Relaxed point defects in RePt2 (Immm)

Each is one defect in a periodic cell, named by the atoms that it adds and removes. Nearby atoms may have rearranged, and its site needn't be the most stable one. Unless it was free, the lattice is the bulk crystal's, which may come from another functional.

One Re vacancy (Pt32Re15), relaxed in r2SCAN:
47
Lattice="-5.5052 7.8868 0 -5.5052 -7.8868 0 5.5052 0 8.2076" pbc="T T T"
Re -5.505 -4.008 0
Re -2.753 -3.943 0
Re -8.23 0 0
Re -5.505 0 0
Re -2.78 0 0
Re -2.753 3.943 0
Re -5.505 4.008 0
Pt -4.136 -5.93 1.329
Pt -6.895 -1.985 1.336
Pt -4.115 -1.985 1.336
Pt -1.369 -1.957 1.329
Pt -6.895 1.985 1.336
Pt -4.115 1.985 1.336
Pt -1.369 1.957 1.329
Pt -4.136 5.93 1.329
Pt -5.505 0 2.733
Pt -5.505 -3.95 2.753
Pt -2.753 -3.943 2.774
Pt -8.276 0 2.765
Pt -2.734 0 2.765
Pt 0 0 2.79
Pt -2.753 3.943 2.774
Pt -5.505 3.95 2.753
Re -6.816 -1.969 4.12
Re -4.195 -1.969 4.12
Re -1.31 -1.969 4.088
Re 1.31 -1.969 4.088
Re -6.816 1.969 4.12
Re -4.195 1.969 4.12
Re -1.31 1.969 4.088
Re 1.31 1.969 4.088
Pt -2.753 -3.943 5.434
Pt -5.505 0 5.418
Pt -2.771 0 5.443
Pt 2.771 0 5.443
Pt -2.753 3.943 5.434
Pt 0 -3.95 5.454
Pt 0 0 5.475
Pt 0 3.95 5.454
Pt -1.369 -5.93 6.878
Pt -4.136 -1.957 6.878
Pt -1.39 -1.985 6.871
Pt 1.39 -1.985 6.871
Pt -4.136 1.957 6.878
Pt -1.39 1.985 6.871
Pt 1.39 1.985 6.871
Pt -1.369 5.93 6.878
